Relaxed point defects in SnTi3O8 (P2/m)

Each is one defect in a periodic cell, named by the atoms that it adds and removes. Nearby atoms may have rearranged, and its site needn't be the most stable one. Unless it was free, the lattice is the bulk crystal's, which may come from another functional.

Ti in place of one O atom (O63Sn8Ti25, charge +2), loosely relaxed in r2SCAN:
96
Lattice="0.0264 6.0273 -9.2776 -0.0264 6.0273 9.2776 9.2901 6.0273 0.0385" pbc="T T T"
O 6.063 9.036 -7.843
Ti 6.927 10.609 -7.012
Ti 2.398 7.535 -6.909
O 7.812 12.075 -6.065
O 3.267 9.055 -6.03
O 0.952 4.506 -5.588
O 0.982 7.534 -5.583
O 5.62 10.481 -5.475
O 5.522 7.534 -5.442
Sn 0.016 3.029 -4.555
Ti 4.547 5.971 -4.553
Ti 4.548 9.098 -4.553
Ti 4.763 12.026 -4.625
Sn 9.291 12.057 -4.609
O 3.732 7.534 -3.757
O 3.769 10.57 -3.7
O 8.254 10.552 -3.723
O 8.322 13.561 -3.669
O 1.5 5.976 -3.213
O 5.983 6.05 -3.168
O 5.984 9.019 -3.167
O 1.499 9.092 -3.213
O 6.012 12.058 -3.216
O 1.477 3.036 -3.127
Ti 2.343 4.54 -2.296
Ti 2.367 7.533 -2.291
Ti 6.861 7.534 -2.296
Ti 2.341 10.527 -2.296
Ti 6.903 10.498 -2.297
Ti 6.854 13.562 -2.348
O 7.831 9.058 -1.455
O 7.751 12.044 -1.511
O 7.751 15.079 -1.513
O 3.298 6.04 -1.413
O 3.298 9.028 -1.414
O 3.273 12.059 -1.388
O 0.986 7.535 -1.106
O 0.997 1.506 -0.956
O 5.543 4.509 -0.867
O 0.98 4.582 -0.893
O 0.979 10.485 -0.894
O 5.543 10.56 -0.867
O 5.531 13.561 -0.877
O 5.568 7.534 -0.847
Sn 9.133 12.089 -0.059
Sn 9.13 15.035 -0.059
Sn 0.036 3.007 -0.034
Ti 4.593 3.003 0.001
Ti 4.646 5.984 -0.047
Ti 4.643 9.085 -0.048
Ti 4.592 12.065 0
O 3.719 4.535 0.889
O 3.817 7.535 0.938
O 8.303 7.534 0.943
O 3.719 10.533 0.889
O 3.771 13.562 0.943
O 8.276 10.463 0.96
O 8.276 16.661 0.961
O 6.007 6.002 1.448
O 6.007 9.066 1.448
O 6.036 12.06 1.435
O 1.475 3.008 1.46
O 1.475 12.06 1.46
O 1.522 6.184 1.658
O 1.519 8.882 1.656
Ti 0.131 7.534 2.079
Ti 2.326 4.518 2.311
Ti 6.957 7.535 2.302
Ti 6.9 10.487 2.263
Ti 2.326 10.552 2.311
Ti 2.867 7.534 2.5
Ti 6.567 13.562 2.453
O 8.039 12.269 2.993
O 8.038 14.855 2.996
O 7.785 9.021 3.212
O 3.24 12.038 3.247
O 3.361 5.908 3.275
O 3.36 9.16 3.275
O 0.926 4.534 3.69
O 5.47 7.534 3.698
O 1.069 7.534 3.842
O 5.593 10.614 3.803
Ti 4.738 9.07 4.65
Sn -0.01 6.012 4.722
Sn 9.264 9.039 4.668
O 3.726 7.533 5.529
O 3.743 10.526 5.578
O 8.227 10.544 5.553
O 8.263 13.561 5.6
O 5.985 9.038 6.061
O 1.451 6.004 6.15
Ti 2.44 7.534 6.934
Ti 6.876 10.598 6.979
O 7.804 12.037 7.822
O 3.248 9.036 7.889
Sn 0.009 6.033 9.244

Ti in place of one O atom (O63Sn8Ti25, charge +4), loosely relaxed in r2SCAN:
96
Lattice="0.0264 6.0273 -9.2776 -0.0264 6.0273 9.2776 9.2901 6.0273 0.0385" pbc="T T T"
Ti 2.008 7.518 -7.125
Ti 6.895 10.598 -6.965
Ti 4.621 7.594 -6.913
O 3.468 8.894 -6.194
O 7.851 12.025 -6.093
O 1.128 4.554 -5.562
O 0.986 7.534 -5.597
O 5.6 10.502 -5.493
O 5.803 7.529 -5.444
Sn 0.031 6.004 -4.655
Ti 4.74 12.08 -4.645
Ti 4.666 5.918 -4.429
Ti 4.655 9.154 -4.39
O 3.819 7.536 -3.786
O 8.364 10.516 -3.699
O 3.751 10.593 -3.746
O 8.348 13.562 -3.717
O 1.517 6.032 -3.207
O 6.046 6.009 -3.17
O 1.523 9.039 -3.207
O 6.047 9.063 -3.16
O 6.073 12.03 -3.223
O 1.501 3.005 -3.127
Ti 2.313 4.559 -2.261
Ti 2.386 7.532 -2.311
Ti 6.99 7.536 -2.348
Ti 7.02 10.585 -2.316
Ti 6.959 13.567 -2.349
Ti 2.325 10.507 -2.247
O 7.871 9.021 -1.489
O 7.848 12.09 -1.457
O 7.847 15.039 -1.456
O 3.34 6.009 -1.45
O 3.345 9.059 -1.449
O 3.312 12.024 -1.434
O 1.094 7.535 -0.98
O 1.039 1.506 -0.886
O 5.635 4.534 -0.874
O 0.963 4.611 -0.91
O 5.599 7.535 -0.889
O 0.962 10.457 -0.909
O 5.637 10.539 -0.869
O 5.568 13.563 -0.924
Ti 4.708 11.982 -0.16
Ti 4.649 6.05 -0.024
Ti 4.681 8.995 -0.044
Sn 9.27 9.078 -0.018
Sn 9.244 12.171 0.126
Sn 9.247 14.952 0.128
O 3.653 13.564 0.772
O 3.797 4.501 0.861
O 3.788 7.534 0.866
O 3.805 10.574 0.87
O 8.238 10.573 0.91
O 8.233 16.548 0.908
O 8.375 7.533 0.984
O 1.423 3.083 1.441
O 6.038 6.028 1.445
O 6.038 9.037 1.441
O 1.412 11.971 1.436
O 1.543 6.027 1.477
O 1.548 9.042 1.479
O 5.975 12.24 1.521
O 5.946 14.895 1.53
Ti 2.456 4.587 2.283
Ti 2.468 7.54 2.337
Ti 6.969 7.538 2.318
Ti 2.481 10.492 2.286
Ti 6.86 10.497 2.316
Ti 7.226 13.545 2.531
O 8.026 12.023 3.103
O 3.44 12.234 3.064
O 8.021 15.088 3.092
O 3.355 6.012 3.19
O 3.354 9.053 3.19
O 7.826 9.068 3.185
O 1.1 4.489 3.716
O 1.089 7.532 3.704
O 5.587 7.538 3.765
O 5.571 10.601 3.769
Sn 0.005 3.039 4.623
Sn 0.116 6.02 4.637
Sn 0.114 9.048 4.627
Ti 4.689 9 4.665
O 3.772 7.538 5.531
O 3.72 10.52 5.517
O 8.311 13.563 5.503
O 8.34 10.58 5.582
O 6.041 9.072 6.054
O 1.477 6.036 6.156
Ti 2.386 7.528 6.981
Ti 6.987 10.524 6.958
O 3.284 9.075 7.833
O 7.841 12.077 7.786
Ti 4.679 9.107 9.082
Sn 9.237 12.017 9.254

Ti in place of one O atom (O63Sn8Ti25, charge +6), loosely relaxed in r2SCAN:
96
Lattice="0.0264 6.0273 -9.2776 -0.0264 6.0273 9.2776 9.2901 6.0273 0.0385" pbc="T T T"
O 6.01 9.111 -7.79
Ti 2.339 7.567 -6.901
Ti 6.963 10.633 -6.888
O 3.287 9.046 -6
O 7.866 12.053 -6.011
O 0.995 4.52 -5.544
O 0.998 7.528 -5.541
O 5.597 10.537 -5.454
O 5.623 7.537 -5.439
Sn 0.061 6.026 -4.582
Ti 4.598 9.093 -4.588
Ti 4.661 12.048 -4.604
O 3.768 7.531 -3.723
O 8.339 10.526 -3.676
O 3.782 10.556 -3.691
O 8.339 13.577 -3.674
O 1.506 9.057 -3.18
O 1.504 6.024 -3.127
O 6.007 6.024 -3.132
O 6 9.02 -3.145
O 6.069 12.051 -3.122
Ti 6.916 10.444 -2.458
Ti 6.916 13.653 -2.459
Ti 2.455 4.532 -2.336
Ti 2.453 7.516 -2.333
Ti 6.93 7.493 -2.26
Ti 2.349 10.475 -2.272
O 3.282 6.026 -1.375
O 7.813 9.038 -1.429
O 3.362 9.062 -1.419
O 3.263 12.054 -1.366
O 8.027 12.051 -1.437
O 7.812 15.064 -1.427
O 0.991 1.529 -0.905
O 1.07 4.414 -0.924
O 1.067 7.634 -0.925
O 0.993 10.52 -0.904
O 5.567 4.53 -0.823
O 5.567 7.521 -0.824
O 5.715 10.715 -0.642
O 5.713 13.384 -0.642
Ti 4.589 3.102 0.023
Sn 0.376 6.023 -0.04
Ti 4.671 6.03 0.019
Ti 4.589 8.956 0.023
Sn 0.033 12.05 0.018
Ti 6.873 12.051 -0.002
Sn 9.245 9.053 0.076
Ti 4.19 12.054 0.126
Sn 9.245 15.053 0.077
O 3.752 4.501 0.918
O 3.756 7.55 0.919
O 8.235 10.7 0.92
O 8.234 13.403 0.918
O 8.308 7.521 0.999
O 3.731 10.468 0.963
O 3.734 13.638 0.965
O 8.308 16.583 1.001
O 1.542 12.057 1.449
O 1.437 3.038 1.527
O 1.582 6.028 1.509
O 6.013 6.024 1.494
O 1.437 9.008 1.526
O 5.984 8.968 1.489
O 6.156 12.052 1.765
Ti 2.411 4.525 2.408
Ti 6.936 7.445 2.387
Ti 2.376 7.575 2.375
Ti 6.756 10.283 2.406
Ti 2.35 10.565 2.416
Ti 6.752 13.821 2.404
O 7.848 9.019 3.198
O 7.846 15.082 3.197
O 3.286 6.02 3.29
O 3.261 9.037 3.277
O 3.286 12.049 3.253
O 0.901 4.576 3.681
O 0.901 7.472 3.683
O 5.569 7.542 3.823
O 5.602 10.544 3.841
Sn 0.007 3.031 4.632
Sn 0.006 9.015 4.631
Ti 4.575 8.973 4.689
Ti 4.643 12.049 4.672
Sn 0.136 6.025 4.841
O 8.24 10.574 5.531
O 8.237 13.529 5.53
O 3.753 7.522 5.584
O 3.744 10.548 5.556
O 1.479 9.023 6.097
O 5.973 9.055 6.134
O 1.54 6.024 6.199
Ti 2.323 7.603 7.006
Ti 6.905 10.577 7.021
O 7.838 12.051 7.845
O 3.335 9.014 7.858

Ti in place of one O atom (O63Sn8Ti25, charge +3, atomic moments summing to 0.9 μB), loosely relaxed in r2SCAN:
96
Lattice="0.0264 6.0273 -9.2776 -0.0264 6.0273 9.2776 9.2901 6.0273 0.0385" pbc="T T T"
Ti 2.107 7.531 -7.108
Ti 6.908 10.597 -6.96
O 3.474 8.911 -6.186
O 7.857 12.036 -6.098
O 1.126 4.551 -5.559
O 0.993 7.537 -5.605
O 5.605 10.512 -5.496
O 5.778 7.534 -5.365
Sn 0.039 6.015 -4.67
Ti 4.736 12.074 -4.641
Ti 4.651 5.933 -4.446
Ti 4.642 9.13 -4.435
O 3.801 7.535 -3.767
O 3.75 10.58 -3.753
O 8.373 10.532 -3.7
O 8.354 13.562 -3.716
O 1.515 6.03 -3.207
O 6.043 6.002 -3.161
O 1.517 9.04 -3.206
O 6.043 9.07 -3.162
O 6.069 12.033 -3.22
O 1.494 3.006 -3.132
Ti 2.315 4.559 -2.264
Ti 2.386 7.533 -2.311
Ti 6.971 7.537 -2.344
Ti 2.321 10.506 -2.261
Ti 7.018 10.575 -2.323
Ti 6.972 13.564 -2.347
O 7.877 9.022 -1.491
O 7.849 12.088 -1.452
O 7.85 15.038 -1.452
O 3.337 6.006 -1.448
O 3.339 9.064 -1.448
O 3.311 12.024 -1.449
O 1.101 7.534 -0.98
O 1.04 1.509 -0.894
O 5.631 4.534 -0.88
O 0.967 4.607 -0.91
O 5.596 7.537 -0.891
O 0.968 10.464 -0.91
O 5.633 10.535 -0.88
O 5.573 13.563 -0.922
Ti 4.699 11.98 -0.176
Ti 4.651 6.045 -0.022
Ti 4.672 9.003 -0.035
Sn 9.28 9.078 -0.01
Sn 9.246 12.161 0.133
Sn 9.251 14.963 0.13
O 3.641 13.563 0.749
O 3.794 4.505 0.857
O 3.784 7.534 0.863
O 3.796 10.57 0.859
O 8.239 10.566 0.91
O 8.24 16.558 0.909
O 8.356 7.535 0.964
O 1.433 3.083 1.449
O 6.031 6.035 1.439
O 6.029 9.035 1.44
O 1.43 11.987 1.449
O 1.543 6.027 1.481
O 1.546 9.043 1.48
O 5.955 12.201 1.511
O 5.953 14.931 1.51
Ti 2.473 4.567 2.299
Ti 2.453 7.538 2.33
Ti 6.954 7.535 2.303
Ti 2.485 10.505 2.298
Ti 6.875 10.499 2.325
Ti 4.686 13.575 2.319
Ti 7.172 13.56 2.584
O 8.001 11.995 3.117
O 3.442 12.196 3.088
O 8 15.129 3.116
O 3.357 6.02 3.195
O 3.358 9.05 3.195
O 7.829 9.061 3.182
O 1.099 4.493 3.72
O 1.072 7.536 3.702
O 5.588 7.536 3.766
O 5.577 10.593 3.778
Sn 0.011 3.029 4.61
Sn 0.102 6.022 4.629
Sn 0.103 9.051 4.627
Ti 4.691 9.007 4.66
O 3.768 7.538 5.532
O 3.721 10.52 5.523
O 8.298 13.564 5.494
O 8.346 10.568 5.579
O 1.469 6.037 6.146
O 6.042 9.067 6.058
Ti 2.383 7.53 6.971
Ti 6.99 10.528 6.956
O 3.284 9.074 7.827
O 7.849 12.077 7.787
Ti 4.679 9.104 9.087
Sn 9.254 12.022 9.265

Ti in place of one O atom (O63Sn8Ti25, charge +1, atomic moments summing to 0.8 μB), loosely relaxed in r2SCAN:
96
Lattice="0.0264 6.0273 -9.2776 -0.0264 6.0273 9.2776 9.2901 6.0273 0.0385" pbc="T T T"
O 6.063 9.068 -7.861
Ti 6.948 10.607 -6.997
Ti 2.409 7.534 -6.906
O 7.832 12.076 -6.06
O 3.278 9.05 -6.036
O 0.965 4.51 -5.57
O 0.988 7.534 -5.579
O 5.621 10.497 -5.485
O 5.564 7.534 -5.448
Ti 4.575 5.991 -4.589
Ti 4.576 9.079 -4.589
Ti 4.753 12.027 -4.635
Sn 9.299 12.061 -4.601
Sn 9.3 15.061 -4.601
Sn 9.296 9.061 -4.503
O 3.745 7.534 -3.767
O 3.775 10.561 -3.711
O 8.27 10.566 -3.697
O 8.324 13.561 -3.662
O 1.513 5.977 -3.221
O 5.994 6.048 -3.171
O 5.994 9.02 -3.171
O 1.513 9.091 -3.221
O 6.003 12.055 -3.214
O 1.484 3.034 -3.137
Ti 2.356 4.544 -2.316
Ti 2.399 7.534 -2.291
Ti 6.86 7.534 -2.296
Ti 2.355 10.523 -2.315
Ti 6.902 10.5 -2.288
Ti 6.84 13.562 -2.347
O 7.743 12.051 -1.502
O 7.743 15.072 -1.502
O 3.301 6.036 -1.408
O 3.301 9.031 -1.408
O 7.824 9.059 -1.44
O 3.275 12.06 -1.391
O 0.988 7.534 -1.148
O 0.996 1.507 -0.961
O 5.537 4.514 -0.865
O 0.973 4.584 -0.91
O 0.971 10.484 -0.91
O 5.537 10.555 -0.866
O 5.529 13.561 -0.876
O 5.561 7.534 -0.841
Sn 9.143 12.108 -0.056
Sn 9.142 15.014 -0.055
Sn 0.038 3.01 -0.034
Ti 4.59 3.011 0.002
Ti 4.646 5.991 -0.024
Ti 4.646 9.079 -0.024
Ti 4.589 12.058 0.002
O 3.717 4.535 0.894
O 3.791 7.534 0.938
O 8.31 7.534 0.947
O 3.717 10.533 0.894
O 3.769 13.561 0.942
O 8.282 10.46 0.967
O 8.283 16.663 0.967
O 6.036 12.029 1.417
O 1.472 3.005 1.459
O 6.009 6.012 1.454
O 6.009 9.058 1.454
O 1.473 12.062 1.459
O 1.484 6.148 1.643
O 1.483 8.92 1.643
Ti 0.027 7.534 2.075
Ti 2.303 4.532 2.303
Ti 6.954 7.536 2.311
Ti 2.303 10.535 2.302
Ti 6.922 10.492 2.28
Ti 6.602 13.563 2.366
Ti 2.764 7.534 2.473
O 8.018 12.215 3.048
O 8.017 14.908 3.048
O 7.805 9.02 3.218
O 3.251 12.044 3.242
O 3.348 5.941 3.262
O 3.348 9.127 3.263
O 0.939 4.531 3.709
O 5.517 7.534 3.731
O 1.035 7.534 3.826
O 5.595 10.599 3.793
Ti 4.729 9.07 4.641
Sn 9.269 12.035 4.775
O 3.726 7.534 5.531
O 3.749 10.534 5.567
O 8.244 10.529 5.581
O 8.275 13.561 5.632
O 1.458 6.007 6.141
O 5.976 9.041 6.064
Ti 2.44 7.534 6.932
Ti 6.875 10.595 6.989
O 7.798 12.037 7.838
O 3.25 9.035 7.885
Sn 0.012 6.032 9.243

Ti in place of one O atom (O63Sn8Ti25, charge +5, atomic moments summing to 0.7 μB), loosely relaxed in r2SCAN:
96
Lattice="0.0264 6.0273 -9.2776 -0.0264 6.0273 9.2776 9.2901 6.0273 0.0385" pbc="T T T"
Ti 1.988 7.525 -7.092
Ti 4.617 7.575 -6.959
Ti 6.904 10.602 -6.965
O 3.459 8.889 -6.199
O 7.854 12.022 -6.093
O 0.976 7.535 -5.57
O 1.13 4.564 -5.549
O 5.604 10.5 -5.496
O 5.768 7.536 -5.403
Sn 0.019 6.005 -4.64
Ti 4.741 12.087 -4.642
Ti 4.667 9.151 -4.424
O 3.792 7.537 -3.764
O 3.747 10.583 -3.763
O 8.363 10.511 -3.692
O 8.331 13.562 -3.709
O 1.502 6.043 -3.18
O 6.035 6.003 -3.168
O 1.506 9.029 -3.18
O 6.034 9.069 -3.161
O 6.07 12.03 -3.21
Ti 2.435 7.533 -2.355
Ti 2.353 4.545 -2.299
Ti 6.981 7.535 -2.34
Ti 2.362 10.52 -2.288
Ti 7.012 10.575 -2.321
Ti 6.959 13.564 -2.329
O 7.866 9.014 -1.49
O 3.337 12.027 -1.457
O 3.323 6.017 -1.44
O 3.326 9.052 -1.438
O 7.86 12.089 -1.433
O 7.859 15.038 -1.433
O 1.042 1.507 -0.894
O 1.001 4.53 -0.942
O 5.637 4.542 -0.87
O 1.042 7.535 -0.927
O 5.587 7.536 -0.889
O 1 10.54 -0.941
O 5.64 10.53 -0.867
O 5.575 13.564 -0.906
Ti 4.709 11.967 -0.176
Sn 0.049 6.039 -0.005
Ti 4.642 6.051 -0.013
Sn 0.05 9.031 -0.002
Ti 4.671 8.993 -0.03
Sn 9.262 9.059 -0.016
O 3.634 13.564 0.767
O 3.791 4.496 0.86
O 3.785 7.534 0.876
O 3.796 10.58 0.868
O 8.254 10.589 0.899
O 8.251 16.535 0.897
O 8.366 7.534 0.987
O 6.041 6.026 1.441
O 6.042 9.04 1.439
O 1.402 11.98 1.449
O 1.409 3.083 1.452
O 1.515 6.029 1.471
O 1.519 9.043 1.472
O 5.964 12.251 1.555
O 5.946 14.886 1.557
Ti 2.452 4.578 2.293
Ti 2.456 7.539 2.349
Ti 6.958 7.536 2.318
Ti 2.472 10.498 2.292
Ti 6.87 10.495 2.316
Ti 7.177 13.548 2.641
O 8.03 12.015 3.102
O 3.431 12.23 3.069
O 8.026 15.096 3.089
O 3.348 6.014 3.185
O 3.348 9.055 3.186
O 7.827 9.073 3.185
O 1.102 4.48 3.73
O 1.086 7.533 3.706
O 5.59 7.537 3.762
O 5.576 10.603 3.772
Sn -0.007 3.037 4.64
Sn 0.121 6.019 4.639
Sn 0.118 9.052 4.629
Ti 4.694 8.993 4.659
Ti 4.645 11.944 4.828
O 3.782 7.537 5.519
O 3.717 10.523 5.508
O 8.288 13.564 5.471
O 8.339 10.585 5.589
O 1.494 6.045 6.139
O 1.492 9.023 6.134
O 6.041 9.071 6.067
Ti 2.38 7.53 6.986
Ti 6.981 10.529 6.953
O 3.309 9.072 7.814
O 7.837 12.085 7.786
Ti 4.686 9.118 9.075
Sn 9.233 12.038 9.257

Sn in place of one O atom (O63Sn9Ti24, charge +4), loosely relaxed in r2SCAN:
96
Lattice="0.0264 6.0273 -9.2776 -0.0264 6.0273 9.2776 9.2901 6.0273 0.0385" pbc="T T T"
Ti 6.859 10.578 -6.968
Ti 1.918 7.543 -6.941
O 3.277 6.113 -6.1
O 3.271 8.94 -6.103
O 7.893 9.083 -6.048
O 7.782 12.037 -6.043
O 1.012 4.562 -5.577
O 5.566 7.529 -5.589
O 0.835 7.529 -5.519
O 5.521 10.519 -5.531
Sn 9.221 12.024 -4.558
Ti 4.628 5.975 -4.504
Ti 4.628 9.097 -4.513
O 3.76 7.531 -3.723
O 3.734 10.545 -3.743
O 8.337 10.496 -3.64
O 8.281 13.562 -3.626
O 1.464 6.026 -3.193
O 6.032 6.034 -3.238
O 1.465 9.037 -3.194
O 6.03 9.029 -3.239
O 6.002 12.035 -3.182
Ti 2.33 4.553 -2.322
Ti 2.374 7.532 -2.301
Ti 6.931 7.537 -2.334
Ti 2.322 10.515 -2.33
Ti 6.951 10.542 -2.349
Ti 6.904 13.566 -2.286
O 7.792 6.049 -1.452
O 7.788 9.017 -1.454
O 3.239 6.02 -1.398
O 3.237 9.044 -1.398
O 7.764 12.047 -1.407
O 3.277 12.051 -1.414
O 7.768 15.074 -1.407
O 0.96 1.505 -0.967
O 0.943 4.499 -0.983
O 0.951 7.534 -0.967
O 0.946 10.565 -0.981
O 5.571 4.649 -0.938
O 5.509 7.532 -0.885
O 5.568 10.416 -0.936
O 5.472 13.566 -0.853
Ti 4.743 11.881 -0.281
Sn 0.01 6.007 -0.022
Sn 9.235 6.028 -0.003
Ti 4.615 6.109 0.018
Ti 4.578 8.999 0.045
Sn 9.231 9.034 -0.007
Sn 0.01 9.06 -0.021
O 3.793 4.451 0.88
O 3.734 7.534 0.911
O 3.797 10.609 0.87
O 8.332 7.531 1.017
O 8.279 10.55 0.957
O 8.392 13.56 0.986
O 8.28 16.57 0.959
O 1.429 3.018 1.406
O 1.505 6.004 1.431
O 5.998 6.032 1.44
O 5.998 9.033 1.442
O 1.506 9.062 1.431
O 1.438 12.05 1.41
O 6.018 12.116 1.437
O 6.016 14.997 1.441
Sn 4.497 13.552 1.97
Ti 2.432 4.547 2.342
Ti 2.322 7.539 2.304
Ti 6.834 10.525 2.305
Ti 6.921 7.539 2.355
Ti 2.421 10.531 2.362
Ti 7.247 13.565 2.46
O 3.258 6.016 3.206
O 3.258 9.049 3.205
O 7.758 9.052 3.232
O 7.865 12.011 3.227
O 0.988 4.475 3.698
O 0.964 7.534 3.651
O 5.498 10.568 3.749
O 5.517 7.532 3.771
Sn 0.057 6.019 4.634
Ti 4.634 6.054 4.646
Sn 0.054 9.043 4.64
Ti 4.648 9.023 4.644
Sn 9.199 9.068 4.713
O 3.732 7.532 5.527
O 3.709 10.546 5.536
O 8.313 10.594 5.634
O 8.32 13.557 5.579
O 1.487 6.034 6.089
O 1.488 9.033 6.089
O 5.979 9.059 6.093
Ti 6.934 10.561 6.93
Ti 2.346 7.538 6.969
O 3.251 9.041 7.867
Ti 4.71 9.235 9.022

Sn in place of one O atom (O63Sn9Ti24, charge +6), loosely relaxed in r2SCAN:
96
Lattice="0.0264 6.0273 -9.2776 -0.0264 6.0273 9.2776 9.2901 6.0273 0.0385" pbc="T T T"
Ti 1.855 7.539 -6.92
Ti 6.888 10.63 -6.901
O 3.318 8.83 -6.284
O 7.772 12.022 -6.039
O 1.046 4.589 -5.58
O 0.812 7.533 -5.503
O 5.512 10.486 -5.526
O 5.727 7.527 -5.409
Sn 9.209 12.021 -4.537
Ti 4.683 5.957 -4.39
Ti 4.69 9.112 -4.405
O 3.731 7.534 -3.776
O 8.331 10.475 -3.66
O 3.724 10.553 -3.743
O 8.251 13.564 -3.637
O 1.45 6.019 -3.184
O 6.028 6.025 -3.172
O 1.448 9.044 -3.185
O 6.033 9.039 -3.182
O 5.993 12.025 -3.178
Ti 2.317 4.536 -2.305
Ti 2.349 7.531 -2.325
Ti 6.995 7.538 -2.318
Ti 2.308 10.531 -2.319
Ti 6.995 10.57 -2.335
Ti 6.846 13.567 -2.314
O 7.814 6.05 -1.457
O 7.814 9.017 -1.462
O 3.254 6.029 -1.426
O 3.246 9.036 -1.423
O 3.275 12.053 -1.389
O 7.758 12.06 -1.418
O 7.763 15.062 -1.419
O 0.947 1.506 -0.953
O 0.939 4.493 -0.974
O 0.958 7.532 -0.968
O 0.94 10.574 -0.976
O 5.603 4.669 -0.938
O 5.529 7.538 -0.876
O 5.6 10.384 -0.947
O 5.417 13.564 -0.84
Ti 4.792 11.818 -0.296
Sn 0.003 6.008 -0.041
Sn 9.215 6.025 0.013
Ti 4.596 6.124 -0.025
Ti 4.549 8.984 0.005
Sn 9.211 9.042 0.009
Sn 0.007 9.059 -0.042
O 3.788 4.462 0.841
O 3.788 10.604 0.827
O 3.715 7.532 0.892
O 8.226 10.572 0.935
O 8.23 16.548 0.938
O 8.332 7.533 1.047
O 8.372 13.562 0.952
O 1.421 3.018 1.389
O 1.497 5.99 1.417
O 1.5 9.081 1.419
O 1.432 12.055 1.388
O 5.876 12.184 1.43
O 5.881 14.912 1.443
O 5.984 6.035 1.451
O 5.979 9.032 1.455
Sn 4.628 13.541 2.245
Ti 2.391 4.57 2.255
Ti 2.383 7.536 2.344
Ti 6.834 7.541 2.297
Ti 2.373 10.504 2.283
Ti 6.861 10.479 2.37
Ti 7.334 13.571 2.463
O 3.288 12.241 3.013
O 3.256 6.015 3.186
O 3.258 9.054 3.183
O 7.744 9.072 3.234
O 7.897 11.994 3.187
O 7.903 15.132 3.194
O 0.955 7.535 3.613
O 1.024 4.447 3.693
O 5.515 7.531 3.776
O 5.487 10.606 3.757
Sn 0.092 6.015 4.623
Sn 0.091 9.044 4.636
Ti 4.628 9.02 4.648
Ti 4.608 6.058 4.651
Sn 9.185 9.079 4.733
O 3.731 7.535 5.519
O 3.699 10.534 5.539
O 8.324 13.556 5.549
O 8.302 10.62 5.614
O 1.497 6.038 6.093
O 1.5 9.029 6.097
O 5.971 9.07 6.095
Ti 6.979 10.534 6.947
Ti 2.341 7.534 7.022
O 3.249 9.038 7.895
Ti 4.753 9.282 9.011

Sn in place of one O atom (O63Sn9Ti24, charge +5, atomic moments summing to 0.7 μB), loosely relaxed in r2SCAN:
96
Lattice="0.0264 6.0273 -9.2776 -0.0264 6.0273 9.2776 9.2901 6.0273 0.0385" pbc="T T T"
Ti 1.891 7.536 -6.92
Ti 6.867 10.598 -6.939
O 3.305 6.173 -6.176
O 3.303 8.884 -6.18
O 7.911 9.095 -6.063
O 7.777 12.032 -6.043
O 1.032 4.577 -5.579
O 0.814 7.53 -5.514
O 5.64 7.529 -5.51
O 5.519 10.507 -5.531
Ti 4.656 5.973 -4.455
Ti 4.658 9.101 -4.465
Sn 9.214 12.018 -4.545
O 3.746 7.534 -3.742
O 3.726 10.544 -3.749
O 8.333 10.483 -3.65
O 8.264 13.562 -3.632
O 1.456 6.025 -3.188
O 6.03 6.033 -3.213
O 1.456 9.039 -3.188
O 6.03 9.033 -3.218
O 5.994 12.03 -3.181
Ti 2.326 4.549 -2.314
Ti 2.365 7.533 -2.305
Ti 6.97 7.539 -2.325
Ti 2.32 10.519 -2.32
Ti 6.966 10.555 -2.348
Ti 6.874 13.565 -2.299
O 7.799 6.05 -1.454
O 7.799 9.018 -1.456
O 3.243 6.023 -1.407
O 3.24 9.042 -1.404
O 3.278 12.05 -1.402
O 7.757 12.053 -1.413
O 7.761 15.068 -1.414
O 0.953 1.505 -0.96
O 0.942 4.499 -0.979
O 0.952 7.533 -0.965
O 0.942 10.567 -0.978
O 5.581 4.659 -0.942
O 5.515 7.537 -0.878
O 5.579 10.403 -0.943
O 5.445 13.564 -0.836
Ti 4.763 11.85 -0.283
Sn 0.001 6.007 -0.033
Sn 9.227 6.025 0.005
Ti 4.611 6.114 0.004
Ti 4.576 8.988 0.03
Sn 9.225 9.04 0.001
Sn 0.003 9.058 -0.031
O 3.791 4.45 0.863
O 3.726 7.532 0.901
O 3.795 10.613 0.856
O 8.255 10.559 0.948
O 8.256 16.56 0.95
O 8.33 7.533 1.026
O 8.384 13.56 0.976
O 1.432 3.01 1.398
O 1.501 5.996 1.423
O 5.991 6.032 1.443
O 5.989 9.034 1.446
O 1.503 9.072 1.424
O 1.438 12.056 1.4
O 5.959 12.15 1.441
O 5.958 14.963 1.444
Sn 4.558 13.554 2.094
Ti 2.417 4.556 2.299
Ti 2.341 7.534 2.31
Ti 6.893 7.537 2.334
Ti 2.406 10.516 2.32
Ti 6.843 10.501 2.334
Ti 7.289 13.563 2.47
O 3.256 6.015 3.194
O 3.257 9.051 3.193
O 7.752 9.06 3.233
O 7.883 11.999 3.212
O 0.962 7.534 3.632
O 1.008 4.459 3.696
O 5.515 7.532 3.771
O 5.495 10.583 3.75
Sn 0.076 6.018 4.629
Ti 4.616 6.058 4.644
Sn 0.073 9.044 4.636
Ti 4.633 9.022 4.641
Sn 9.191 9.076 4.728
O 3.729 7.533 5.523
O 3.701 10.547 5.529
O 8.308 10.61 5.626
O 8.321 13.558 5.564
O 1.492 6.036 6.091
O 1.493 9.029 6.093
O 5.972 9.065 6.094
Ti 6.949 10.547 6.933
Ti 2.341 7.536 6.991
O 3.252 9.042 7.878
Ti 4.729 9.256 9.013
